Relaxed crystal structures

TiNi2Pt10Zn3 (P4/mmm), relaxed in r2SCAN:
{"group": "P4/mmm", "cell": {"a": 5.526, "c": 7.468}, "sites": [["Ti", "1a", 0, 0, 0], ["Zn", "1c", 0.5, 0.5, 0], ["Pt", "2f", 0, 0.5, 0], ["Zn", "1b", 0, 0, 0.5], ["Zn", "1d", 0.5, 0.5, 0.5], ["Ni", "2e", 0, 0.5, 0.5], ["Pt", "8r", 0.2494, 0.2494, 0.262]]}

Ni2Pt9CuZn3Al (Pmmm), relaxed in r2SCAN:
{"group": "Pmmm", "cell": {"a": 5.555, "b": 5.551, "c": 7.255}, "sites": [["Al", "1a", 0, 0, 0], ["Zn", "1f", 0.5, 0.5, 0], ["Cu", "1b", 0.5, 0, 0], ["Pt", "1e", 0, 0.5, 0], ["Zn", "1c", 0, 0, 0.5], ["Zn", "1h", 0.5, 0.5, 0.5], ["Ni", "1d", 0.5, 0, 0.5], ["Ni", "1g", 0, 0.5, 0.5], ["Pt", "8A", 0.2525, 0.2462, 0.2565]]}

ScNi2Pt9CuZn3 (Pmmm), relaxed in r2SCAN:
{"group": "Pmmm", "cell": {"a": 5.569, "b": 5.561, "c": 7.377}, "sites": [["Sc", "1a", 0, 0, 0], ["Zn", "1f", 0.5, 0.5, 0], ["Cu", "1b", 0.5, 0, 0], ["Pt", "1e", 0, 0.5, 0], ["Zn", "1c", 0, 0, 0.5], ["Zn", "1h", 0.5, 0.5, 0.5], ["Ni", "1d", 0.5, 0, 0.5], ["Ni", "1g", 0, 0.5, 0.5], ["Pt", "8A", 0.2552, 0.25, 0.2621]]}

MgNi2Pt9Zn4 (Pmmm), relaxed in r2SCAN:
{"group": "Pmmm", "cell": {"a": 5.606, "b": 5.589, "c": 7.25}, "sites": [["Mg", "1a", 0, 0, 0], ["Zn", "1f", 0.5, 0.5, 0], ["Zn", "1b", 0.5, 0, 0], ["Pt", "1e", 0, 0.5, 0], ["Zn", "1c", 0, 0, 0.5], ["Zn", "1h", 0.5, 0.5, 0.5], ["Ni", "1d", 0.5, 0, 0.5], ["Ni", "1g", 0, 0.5, 0.5], ["Pt", "8A", 0.2543, 0.249, 0.2608]]}

Y2Ni7Pt48Zn7 (Fm-3m), relaxed in r2SCAN:
{"group": "Fm-3m", "cell": {"a": 15.633}, "sites": [["Y", "8c", 0.25, 0.25, 0.25], ["Ni", "24d", 0, 0.25, 0.25], ["Ni", "4a", 0, 0, 0], ["Zn", "4b", 0.5, 0.5, 0.5], ["Zn", "24e", 0.25, 0, 0], ["Pt", "48h", 0, 0.1246, 0.1246], ["Pt", "48i", 0.5, 0.3753, 0.3753], ["Pt", "96k", 0.1217, 0.1217, 0.2501]]}

LaNi7Pt48Zn7Al (F-43m), relaxed in r2SCAN:
{"group": "F-43m", "cell": {"a": 15.612}, "sites": [["La", "4c", 0.25, 0.25, 0.25], ["Al", "4d", 0.75, 0.75, 0.75], ["Ni", "24g", 0.0011, 0.25, 0.25], ["Ni", "4a", 0, 0, 0], ["Zn", "4b", 0.5, 0.5, 0.5], ["Zn", "24f", 0.25, 0, 0], ["Pt", "48h", 0.1247, 0.1247, -0.0012], ["Pt", "48h", 0.3752, 0.3752, 0.5012], ["Pt", "48h", 0.1195, 0.1195, 0.25], ["Pt", "48h", 0.6259, 0.6259, 0.75]]}

CaNi7Pt48Zn7Sn (F-43m), relaxed in r2SCAN:
{"group": "F-43m", "cell": {"a": 15.598}, "sites": [["Ca", "4c", 0.25, 0.25, 0.25], ["Sn", "4d", 0.75, 0.75, 0.75], ["Ni", "24g", 0.0021, 0.25, 0.25], ["Ni", "4a", 0, 0, 0], ["Zn", "4b", 0.5, 0.5, 0.5], ["Zn", "24f", 0.2501, 0, 0], ["Pt", "48h", 0.1245, 0.1245, -0.0001], ["Pt", "48h", 0.3753, 0.3753, 0.5002], ["Pt", "48h", 0.122, 0.122, 0.2501], ["Pt", "48h", 0.6233, 0.6233, 0.75]]}

Ni4OsPt10Zn (P4/mmm), relaxed in r2SCAN:
{"group": "P4/mmm", "cell": {"a": 5.481, "c": 7.456}, "sites": [["Os", "1a", 0, 0, 0], ["Zn", "1c", 0.5, 0.5, 0], ["Pt", "2f", 0, 0.5, 0], ["Ni", "1b", 0, 0, 0.5], ["Ni", "1d", 0.5, 0.5, 0.5], ["Ni", "2e", 0, 0.5, 0.5], ["Pt", "8r", 0.2489, 0.2489, 0.2654]]}

Ni2Pt8Cu3Zn2Al (P4/mmm), relaxed in r2SCAN:
{"group": "P4/mmm", "cell": {"a": 5.573, "c": 7.021}, "sites": [["Al", "1a", 0, 0, 0], ["Cu", "1c", 0.5, 0.5, 0], ["Cu", "2f", 0, 0.5, 0], ["Zn", "1b", 0, 0, 0.5], ["Zn", "1d", 0.5, 0.5, 0.5], ["Ni", "2e", 0, 0.5, 0.5], ["Pt", "8r", 0.2498, 0.2498, 0.2496]]}

Ni2Pt9CuZn3Al (P4/mmm), relaxed in r2SCAN:
{"group": "P4/mmm", "cell": {"a": 5.581, "c": 7.214}, "sites": [["Ni", "2e", 0, 0.5, 0.5], ["Pt", "1a", 0, 0, 0], ["Pt", "8r", 0.2523, 0.2523, 0.2607], ["Cu", "1c", 0.5, 0.5, 0], ["Zn", "1b", 0, 0, 0.5], ["Zn", "2f", 0, 0.5, 0], ["Al", "1d", 0.5, 0.5, 0.5]]}
